Relaxed structures from a DFT study of Al on Ga's site at the threading mixed (a+c) dislocation in GaN (P63mc)

They can include metastable forms and reference structures, such as a clean host or a free molecule. Learned potentials proposed many of the starting structures, and made any amorphous part.

The defect in the dipole's cell (AlGa335N336, charge +2), relaxed in r2SCAN:
672
Lattice="19.2073 -19.3712 2.4399 18.9034 19.3712 -3.2153 0 0 10.3674" pbc="T T T"
N 16.958 11.992 -1.871
N 21.715 9.215 -1.773
N 20.171 11.986 -1.759
N 23.34 11.995 -1.791
N 15.484 14.835 -1.827
N 18.723 14.774 -1.664
Ga 13.681 10.158 -1.554
N 21.919 14.764 -1.638
Ga 28.061 7.438 -1.478
N 17.429 17.586 -1.452
Ga 26.458 10.156 -1.36
N 20.617 17.54 -1.438
Ga 16.899 10.115 -1.277
Ga 15.345 12.936 -1.324
Ga 24.923 7.424 -1.189
Ga 23.304 10.158 -1.175
Ga 24.939 12.911 -1.181
Ga 26.635 4.723 -1.102
Ga 18.554 7.35 -1.139
Ga 21.765 7.389 -1.081
Ga 20.119 10.133 -1.148
Ga 18.576 12.9 -1.132
Ga 21.776 12.907 -1.09
Ga 17.153 15.705 -1.008
Ga 20.344 4.615 -0.909
Ga 23.521 4.65 -0.931
Ga 20.357 15.673 -0.942
Ga 28.567 2.086 -0.8
Ga 35.311 0.978 -0.653
Ga 32.15 1.325 -0.719
Ga 25.449 1.914 -0.693
Ga 19.072 18.456 -0.721
Ga 19.144 1.825 -0.621
Ga 22.3 1.868 -0.629
Ga 27.355 -0.806 -0.353
Ga 24.219 -0.888 -0.325
N 7.076 4.639 -0.282
N 32.537 4.748 -0.331
Ga 12.854 0.542 -0.129
Ga 34.177 3.81 -0.129
N 10.351 4.572 -0.111
N 8.862 7.394 -0.065
Ga 26.213 -3.636 0.016
Ga 9.874 0.842 0.03
Ga 3.555 0.918 0.045
Ga 6.721 0.912 0.037
N 31.323 -4.396 0.121
N 10.526 10.206 0.097
Ga 29.481 -3.563 0.223
N 12.12 7.321 0.221
Ga 16.802 -3.794 0.316
Ga 5.437 3.695 0.26
Ga 8.647 3.665 0.33
N 13.713 4.404 0.41
N 29.741 4.662 0.376
N 13.725 10.175 0.419
Ga 7.208 6.469 0.451
N 28.03 7.425 0.459
Ga 11.922 3.578 0.557
Ga 10.427 6.414 0.64
N 15.332 7.279 0.593
N 26.426 10.166 0.583
N 15.376 12.968 0.644
Ga 31.276 -6.304 0.723
N 12.209 -4.759 0.735
N 16.92 10.121 0.689
Ga 15.403 -6.582 0.836
Al 31.332 3.749 0.754
N 26.644 4.676 0.839
N 18.571 7.329 0.825
N 24.915 7.409 0.758
N 20.121 10.134 0.809
N 23.289 10.162 0.775
N 18.575 12.918 0.827
N 24.902 12.939 0.767
N 10.648 -7.433 0.894
N 17.134 4.501 0.933
Ga 29.658 6.521 0.901
N 21.771 7.373 0.873
Ga 12.083 9.203 0.865
N 21.754 12.926 0.864
N 33.466 -1.672 0.973
N 23.543 4.621 1.02
Ga 13.675 6.29 1.02
N 17.132 15.73 0.952
N 20.324 15.704 1.014
Ga 13.849 -9.265 1.081
N 31.971 1.934 1.118
N 20.373 4.581 1.051
Ga 28.038 9.245 1.071
Ga 13.702 12.045 1.07
N 7.555 -7.391 1.243
Ga 13.858 -4.039 1.181
Ga 33.115 -3.593 1.202
N 28.615 1.974 1.155
Ga 15.282 9.171 1.189
N 19.037 18.494 1.232
Ga 12.281 -6.58 1.341
N 9.227 -4.665 1.274
N 35.257 1.052 1.315
N 19.17 1.779 1.338
N 22.332 1.834 1.327
N 25.484 1.873 1.266
Ga 26.526 6.523 1.334
Ga 24.889 9.244 1.349
Ga 16.939 11.978 1.346
N 30.333 -0.55 1.385
N 16.011 1.631 1.355
Ga 28.254 3.824 1.433
Ga 16.958 6.399 1.407
Ga 18.516 9.198 1.404
Ga 23.342 11.988 1.442
Ga 15.458 14.796 1.39
Ga 10.698 -9.24 1.514
N 6.159 -4.609 1.497
Ga 23.384 6.479 1.526
Ga 21.723 9.224 1.457
Ga 20.16 11.976 1.467
N 11.197 -1.987 1.572
N 24.249 -0.924 1.631
N 27.376 -0.851 1.601
Ga 15.618 3.506 1.597
Ga 20.199 6.451 1.552
Ga 18.705 14.743 1.557
Ga 21.901 14.744 1.591
N 8.052 -1.851 1.685
N 14.757 -1.376 1.704
N 17.905 -1.058 1.722
N 21.087 -0.964 1.662
Ga 35.123 -0.84 1.733
Ga 18.821 3.653 1.748
Ga 25.159 3.736 1.689
Ga 9.164 -6.507 1.787
N 4.888 -1.833 1.757
N 12.831 0.568 1.801
Ga 22.01 3.7 1.772
N 34.133 3.926 1.828
Ga 17.433 17.535 1.771
Ga 20.598 17.512 1.79
Ga 10.83 -3.826 1.855
N 23.038 -3.711 1.942
Ga 32.043 -0.899 1.942
N 19.878 -3.749 2.019
N 26.245 -3.674 1.978
N 3.575 0.943 2.001
N 6.747 0.938 1.992
N 9.891 0.879 1.983
Ga 23.961 0.951 2.047
Ga 27.118 1.03 1.988
Ga 30.274 1.337 1.955
N 23.065 -14.726 2.119
Ga 7.76 -3.711 2.136
Ga 17.675 0.83 2.106
Ga 20.808 0.911 2.08
Ga 33.756 2.082 2.08
N 19.897 -14.719 2.186
N 24.828 -11.969 2.249
N 21.628 -6.485 2.187
N 24.822 -6.46 2.167
N 29.5 -3.542 2.162
Ga 14.655 0.577 2.249
N 5.464 3.717 2.217
N 21.631 -11.979 2.267
N 23.273 -9.224 2.258
N 26.491 -9.198 2.317
N 28.063 -6.398 2.318
N 16.771 -3.882 2.254
Ga 4.626 -3.693 2.252
Ga 29.007 -1.679 2.341
N 8.681 3.695 2.293
N 16.788 -14.644 2.379
N 18.478 -11.961 2.432
N 20.097 -9.242 2.358
N 18.477 -6.535 2.373
Ga 19.562 -1.883 2.439
Ga 22.72 -1.841 2.381
Ga 25.876 -1.796 2.371
Ga 12.874 -1.394 2.405
Ga 9.694 -1.004 2.387
Ga 6.509 -0.931 2.45
N 7.233 6.486 2.411
Ga 19.592 -18.451 2.514
Ga 16.398 -2.033 2.532
Ga 3.337 -0.924 2.484
N 11.957 3.59 2.519
N 16.938 -9.253 2.623
N 31.026 4.04 2.556
N 10.464 6.427 2.607
Ga 21.471 -15.684 2.718
N 31.346 -6.298 2.702
Ga 21.498 -4.622 2.687
Ga 24.671 -4.586 2.662
Ga 11.556 1.695 2.711
Ga 2.023 1.848 2.726
Ga 8.373 1.817 2.723
Ga 5.198 1.85 2.707
Ga 18.336 -15.673 2.829
Ga 23.223 -12.907 2.849
N 15.33 -11.938 2.763
Ga 23.242 -7.372 2.841
N 15.341 -6.559 2.775
Ga 27.928 -4.498 2.784
N 29.548 6.566 2.848
N 12.12 9.194 2.838
Ga 20.064 -12.916 2.939
Ga 21.7 -10.152 2.935
Ga 24.877 -10.126 2.908
Ga 20.095 -7.407 2.95
Ga 26.445 -7.328 2.895
Ga 18.396 -4.682 2.857
Ga 7.093 4.614 2.939
Ga 32.712 4.827 2.89
Ga 28.085 -10.114 3.034
N 13.786 -9.239 3.02
N 13.725 -3.792 3.004
N 13.737 6.294 2.998
N 27.975 9.251 3.014
N 13.721 12.062 3.043
Ga 18.558 -10.156 3.119
Ga 29.679 -7.277 3.137
Ga 10.353 4.532 3.1
Ga 16.943 -12.872 3.18
N 12.208 -11.902 3.222
Ga 16.975 -7.438 3.237
N 33.116 -3.525 3.172
Ga 8.849 7.378 3.152
N 15.311 9.169 3.16
N 12.216 -6.525 3.282
Ga 15.326 -4.725 3.328
N 26.459 6.489 3.28
N 24.857 9.232 3.296
Ga 10.491 10.19 3.309
N 16.956 11.994 3.313
Ga 31.395 -4.453 3.373
N 28.114 3.756 3.371
N 16.982 6.377 3.373
Ga 12.08 7.296 3.43
N 18.528 9.194 3.365
N 21.715 9.215 3.411
N 20.171 11.985 3.424
N 23.34 11.994 3.392
N 15.475 14.844 3.362
Ga 15.415 -10.143 3.452
N 10.643 -9.21 3.453
N 15.543 3.518 3.533
N 20.186 6.426 3.509
N 23.345 6.448 3.477
N 18.726 14.769 3.519
N 21.921 14.762 3.545
Ga 13.822 -12.835 3.597
N 25.079 3.681 3.637
Ga 13.765 4.422 3.648
Ga 29.645 4.826 3.624
Ga 13.681 10.158 3.631
Ga 13.844 -7.447 3.676
N 9.109 -6.464 3.73
N 35.104 -0.811 3.68
N 18.773 3.621 3.706
N 21.954 3.656 3.726
Ga 28.041 7.468 3.703
N 20.624 17.535 3.746
N 17.447 17.573 3.729
N 10.742 -3.742 3.796
N 32.086 -0.58 3.793
Ga 15.301 7.289 3.803
Ga 26.451 10.165 3.822
Ga 12.269 -10.116 3.884
N 27.087 0.981 3.945
N 30.295 1.378 3.9
Ga 16.898 10.116 3.906
Ga 15.342 12.943 3.859
Ga 12.357 -4.733 3.978
N 20.754 0.862 4.033
N 23.907 0.897 4.002
N 33.806 2.099 4.03
Ga 18.553 7.35 4.045
Ga 24.917 7.426 3.994
Ga 20.119 10.133 4.035
Ga 23.302 10.158 4.008
Ga 24.937 12.914 4.002
Ga 10.71 -7.422 4.137
N 7.702 -3.662 4.083
N 17.622 0.79 4.056
Ga 17.092 4.556 4.146
Ga 26.618 4.718 4.08
Ga 21.763 7.389 4.102
Ga 18.576 12.898 4.051
Ga 21.775 12.906 4.093
N 4.58 -3.656 4.204
Ga 33.491 -1.729 4.233
N 14.617 0.549 4.183
Ga 17.155 15.699 4.174
Ga 20.358 15.671 4.241
N 22.669 -1.891 4.335
N 25.834 -1.847 4.326
N 28.97 -1.741 4.286
N 12.825 -1.328 4.341
N 9.645 -0.955 4.348
Ga 20.342 4.615 4.275
Ga 23.515 4.649 4.252
N 19.508 -1.935 4.393
N 3.292 -0.885 4.438
N 6.459 -0.887 4.405
Ga 28.586 2.106 4.381
N 19.59 -18.414 4.473
Ga 7.581 -7.398 4.481
Ga 9.25 -4.695 4.515
N 16.393 -2.11 4.482
Ga 35.316 0.986 4.523
Ga 32.184 1.28 4.543
Ga 25.455 1.916 4.495
Ga 19.081 18.453 4.461
N 21.448 -4.66 4.639
N 24.648 -4.618 4.622
Ga 15.99 1.715 4.576
Ga 19.145 1.825 4.563
Ga 22.302 1.868 4.555
N 21.485 -15.662 4.672
Ga 6.15 -4.629 4.731
Ga 30.298 -0.501 4.683
N 11.497 1.78 4.671
N 1.984 1.887 4.679
N 5.159 1.888 4.662
N 8.339 1.862 4.681
N 18.329 -15.636 4.779
N 23.233 -12.892 4.803
N 23.224 -7.386 4.795
N 18.319 -4.733 4.801
N 27.929 -4.545 4.755
Ga 11.148 -2.069 4.801
Ga 27.351 -0.803 4.839
N 32.581 4.799 4.821
N 20.057 -12.899 4.888
N 21.687 -10.149 4.886
N 24.884 -10.123 4.866
N 20.05 -7.423 4.897
N 26.452 -7.343 4.859
Ga 8.018 -1.884 4.911
Ga 14.742 -1.28 4.941
Ga 17.891 -0.992 4.944
Ga 21.063 -0.924 4.889
Ga 24.219 -0.888 4.86
N 7.076 4.639 4.901
N 28.112 -10.115 4.999
Ga 4.86 -1.857 4.985
N 16.918 -12.84 5.123
N 18.524 -10.15 5.064
N 29.72 -7.29 5.11
Ga 12.854 0.542 5.055
Ga 34.175 3.795 5.058
N 10.351 4.572 5.072
N 8.862 7.394 5.119
Ga 18.05 -17.494 5.23
N 16.907 -7.453 5.179
Ga 23.016 -3.677 5.169
Ga 26.217 -3.633 5.2
Ga 9.874 0.841 5.214
Ga 3.556 0.918 5.228
Ga 6.721 0.911 5.221
Ga 23.1 -14.752 5.348
N 15.206 -4.797 5.268
N 31.326 -4.396 5.31
Ga 19.87 -3.706 5.251
N 10.526 10.205 5.28
Ga 19.949 -14.753 5.42
N 15.369 -10.125 5.393
Ga 21.631 -6.459 5.419
Ga 24.805 -6.433 5.394
Ga 29.496 -3.573 5.423
Ga 5.438 3.695 5.443
N 12.12 7.321 5.405
N 13.778 -12.753 5.542
Ga 21.664 -11.989 5.5
Ga 24.838 -11.978 5.475
Ga 23.28 -9.215 5.488
Ga 26.476 -9.194 5.538
Ga 28.025 -6.384 5.536
Ga 16.805 -3.791 5.498
Ga 8.647 3.664 5.514
N 29.571 4.814 5.529
Ga 16.867 -14.682 5.628
Ga 20.129 -9.232 5.595
N 13.768 -7.462 5.616
Ga 18.506 -6.502 5.613
N 13.713 4.404 5.594
Ga 7.208 6.468 5.635
N 27.995 7.472 5.645
N 13.724 10.176 5.603
Ga 18.538 -11.974 5.672
Ga 11.922 3.578 5.741
N 12.204 -10.11 5.824
Ga 10.427 6.414 5.823
N 15.331 7.28 5.777
N 26.413 10.184 5.767
N 15.376 12.967 5.826
Ga 16.999 -9.247 5.863
Ga 31.279 -6.305 5.911
N 12.211 -4.753 5.918
Ga 31.221 4.101 5.94
N 24.901 7.418 5.94
N 16.92 10.121 5.872
Ga 15.428 -11.927 6
Ga 15.405 -6.576 6.018
N 26.61 4.69 6.023
N 18.57 7.329 6.008
Ga 12.083 9.203 6.049
N 20.119 10.135 5.993
N 23.284 10.167 5.959
N 18.574 12.918 6.012
N 21.752 12.928 6.047
N 24.898 12.946 5.951
N 10.646 -7.422 6.077
N 17.133 4.501 6.116
Ga 29.62 6.625 6.127
N 21.767 7.375 6.057
N 17.133 15.729 6.135
N 33.476 -1.657 6.176
N 20.37 4.581 6.235
N 23.533 4.623 6.204
Ga 13.675 6.29 6.204
N 20.323 15.704 6.197
Ga 13.851 -9.253 6.263
N 28.637 2.025 6.329
Ga 28.022 9.279 6.264
Ga 13.7 12.048 6.253
N 7.553 -7.385 6.425
Ga 13.86 -4.033 6.364
Ga 33.12 -3.546 6.419
Ga 15.281 9.172 6.372
N 19.034 18.493 6.415
Ga 12.271 -11.895 6.467
Ga 12.281 -6.574 6.524
N 9.227 -4.661 6.457
N 35.339 1.033 6.484
N 32.219 1.345 6.474
N 16.011 1.631 6.539
N 19.171 1.779 6.522
N 22.335 1.834 6.511
N 25.494 1.877 6.451
Ga 26.509 6.537 6.519
Ga 24.882 9.25 6.534
Ga 16.938 11.978 6.529
N 30.293 -0.54 6.596
Ga 28.212 3.856 6.638
Ga 16.957 6.399 6.591
Ga 18.515 9.198 6.587
Ga 21.72 9.226 6.641
Ga 23.34 11.992 6.626
Ga 15.459 14.792 6.569
Ga 10.692 -9.226 6.696
N 6.159 -4.608 6.68
Ga 20.196 6.451 6.735
Ga 23.377 6.482 6.711
Ga 20.159 11.976 6.651
Ga 18.704 14.744 6.74
N 11.197 -1.985 6.755
N 21.087 -0.965 6.846
N 24.248 -0.924 6.814
N 27.375 -0.852 6.788
Ga 15.617 3.506 6.781
Ga 21.9 14.746 6.774
N 8.053 -1.85 6.869
N 4.891 -1.833 6.94
N 14.757 -1.377 6.887
N 17.905 -1.058 6.906
Ga 35.145 -0.849 6.911
Ga 18.819 3.653 6.932
Ga 25.143 3.737 6.876
Ga 9.161 -6.502 6.971
Ga 10.829 -3.824 7.038
Ga 32.113 -0.573 7.041
N 12.832 0.569 6.984
Ga 22.004 3.7 6.957
N 34.147 3.874 6.991
Ga 17.425 17.535 6.954
Ga 20.595 17.512 6.973
N 23.039 -3.711 7.125
N 18.026 -17.453 7.181
N 19.879 -3.748 7.203
N 26.246 -3.674 7.161
N 3.584 0.942 7.184
N 6.751 0.938 7.176
N 9.892 0.88 7.167
Ga 23.967 0.95 7.23
Ga 27.143 1.034 7.161
Ga 30.325 1.456 7.169
N 23.065 -14.726 7.302
Ga 7.759 -3.709 7.32
Ga 17.675 0.83 7.29
Ga 20.81 0.911 7.263
Ga 33.845 2.024 7.283
N 19.896 -14.719 7.369
N 24.828 -11.97 7.432
N 23.273 -9.224 7.441
N 21.629 -6.485 7.37
N 24.822 -6.459 7.351
N 16.773 -3.881 7.437
Ga 4.626 -3.693 7.435
N 29.51 -3.562 7.363
Ga 14.656 0.577 7.433
N 5.466 3.718 7.401
N 21.632 -11.979 7.45
N 20.099 -9.242 7.542
N 26.49 -9.199 7.5
N 28.061 -6.402 7.501
Ga 29.035 -1.677 7.519
N 8.682 3.696 7.477
N 16.785 -14.646 7.568
N 18.479 -11.961 7.616
N 18.48 -6.533 7.556
Ga 19.562 -1.883 7.623
Ga 22.72 -1.84 7.565
Ga 25.879 -1.793 7.556
Ga 12.873 -1.392 7.589
Ga 9.694 -1.003 7.57
Ga 6.51 -0.931 7.633
N 7.233 6.486 7.595
Ga 19.593 -18.449 7.696
Ga 16.398 -2.032 7.716
Ga 3.34 -0.924 7.667
N 11.957 3.591 7.703
N 31.106 3.737 7.743
N 16.944 -9.247 7.806
Ga 24.672 -4.586 7.845
N 10.465 6.427 7.79
Ga 21.471 -15.684 7.902
N 15.343 -11.922 7.945
N 31.345 -6.296 7.887
Ga 21.498 -4.622 7.871
Ga 11.557 1.696 7.895
Ga 2.035 1.847 7.909
Ga 8.375 1.818 7.907
Ga 5.202 1.85 7.891
Ga 18.337 -15.672 8.016
Ga 23.223 -12.908 8.033
Ga 23.242 -7.371 8.024
N 15.344 -6.556 7.958
Ga 18.397 -4.681 8.041
Ga 27.925 -4.503 7.969
N 12.119 9.194 8.022
Ga 20.065 -12.916 8.123
Ga 21.701 -10.152 8.119
Ga 24.876 -10.126 8.092
Ga 20.096 -7.407 8.134
Ga 26.444 -7.33 8.079
Ga 7.094 4.614 8.123
Ga 32.697 4.692 8.099
N 29.569 6.515 8.063
Ga 28.085 -10.115 8.217
N 13.792 -9.232 8.204
N 13.726 -3.79 8.188
N 13.737 6.294 8.182
N 27.981 9.235 8.204
N 13.72 12.062 8.227
Ga 18.56 -10.156 8.304
Ga 29.678 -7.277 8.319
Ga 10.354 4.532 8.284
Ga 8.849 7.378 8.336
N 15.311 9.169 8.344
Ga 16.946 -12.874 8.366
N 12.209 -11.888 8.41
Ga 16.978 -7.434 8.421
N 33.116 -3.529 8.377
N 12.217 -6.521 8.465
Ga 15.328 -4.723 8.512
Ga 31.37 -4.437 8.539
N 26.461 6.489 8.461
N 18.529 9.193 8.549
N 24.858 9.232 8.48
Ga 10.49 10.189 8.492
Ga 15.423 -10.131 8.64
N 10.64 -9.201 8.637
N 28.145 3.771 8.583
N 16.983 6.377 8.557
Ga 12.08 7.296 8.614
N 15.544 3.518 8.717
N 20.187 6.426 8.693
N 23.348 6.449 8.662
Ga 13.844 -12.782 8.802
N 25.09 3.685 8.823
Ga 13.765 4.422 8.832
Ga 29.781 4.721 8.775
Ga 13.847 -7.441 8.86
N 9.108 -6.46 8.915
N 35.098 -0.816 8.864
N 18.774 3.621 8.89
N 21.958 3.657 8.911
N 10.742 -3.74 8.98
N 32.091 -0.543 8.985
Ga 15.301 7.289 8.987
Ga 12.272 -10.096 9.068
N 27.07 0.975 9.119
N 30.236 1.325 9.09
Ga 12.357 -4.73 9.162
N 17.621 0.79 9.239
N 20.753 0.861 9.216
N 23.903 0.896 9.184
N 33.835 2.099 9.229
Ga 10.71 -7.414 9.322
N 7.701 -3.66 9.267
Ga 17.093 4.556 9.33
N 4.578 -3.654 9.387
Ga 33.459 -1.731 9.366
N 14.617 0.548 9.366
N 22.668 -1.891 9.52
N 25.834 -1.849 9.511
N 28.972 -1.763 9.482
N 12.825 -1.328 9.525
N 9.645 -0.953 9.531
N 19.507 -1.937 9.577
N 3.29 -0.884 9.621
N 6.458 -0.886 9.589
N 19.616 -18.419 9.653
Ga 7.575 -7.387 9.667
Ga 9.25 -4.691 9.7
N 16.392 -2.112 9.666
N 21.446 -4.662 9.823
N 24.645 -4.62 9.805
Ga 30.318 -0.519 9.805
Ga 15.99 1.714 9.76
N 5.159 1.888 9.846
N 21.491 -15.662 9.855
Ga 6.148 -4.625 9.916
N 27.92 -4.553 9.938
N 11.497 1.781 9.855
N 1.983 1.886 9.864
N 8.339 1.863 9.865
N 18.343 -15.642 9.964
N 23.233 -12.892 9.987
N 24.883 -10.123 10.049
N 23.222 -7.386 9.979
N 26.45 -7.345 10.043
N 18.316 -4.737 9.986
Ga 11.147 -2.068 9.985
N 20.057 -12.9 10.072
N 21.685 -10.15 10.07
N 20.048 -7.426 10.081
Ga 8.017 -1.883 10.095
Ga 14.741 -1.281 10.125
Ga 17.89 -0.993 10.128
Ga 21.062 -0.925 10.072
N 18.52 -10.156 10.248
N 28.112 -10.115 10.183
Ga 4.858 -1.855 10.168
N 16.914 -12.855 10.306
N 29.718 -7.291 10.293
Ga 18.083 -17.503 10.414
N 16.902 -7.463 10.364
Ga 19.868 -3.709 10.435
Ga 23.014 -3.678 10.352
Ga 23.102 -14.751 10.532
N 15.204 -4.802 10.451
Ga 19.954 -14.753 10.604
N 15.361 -10.153 10.581
Ga 21.628 -6.461 10.603
Ga 24.803 -6.434 10.577
N 13.772 -12.843 10.739
Ga 21.663 -11.989 10.684
Ga 24.838 -11.978 10.658
Ga 23.279 -9.215 10.671
Ga 26.475 -9.194 10.722
Ga 28.023 -6.385 10.72
Ga 16.864 -14.701 10.801
Ga 20.125 -9.235 10.779
N 13.767 -7.472 10.801
Ga 18.502 -6.507 10.798
Ga 18.532 -11.981 10.855
N 12.208 -10.134 11.006
Ga 16.991 -9.261 11.049
Ga 15.411 -11.965 11.191
Ga 12.287 -11.926 11.655
N 18.026 -17.459 12.372
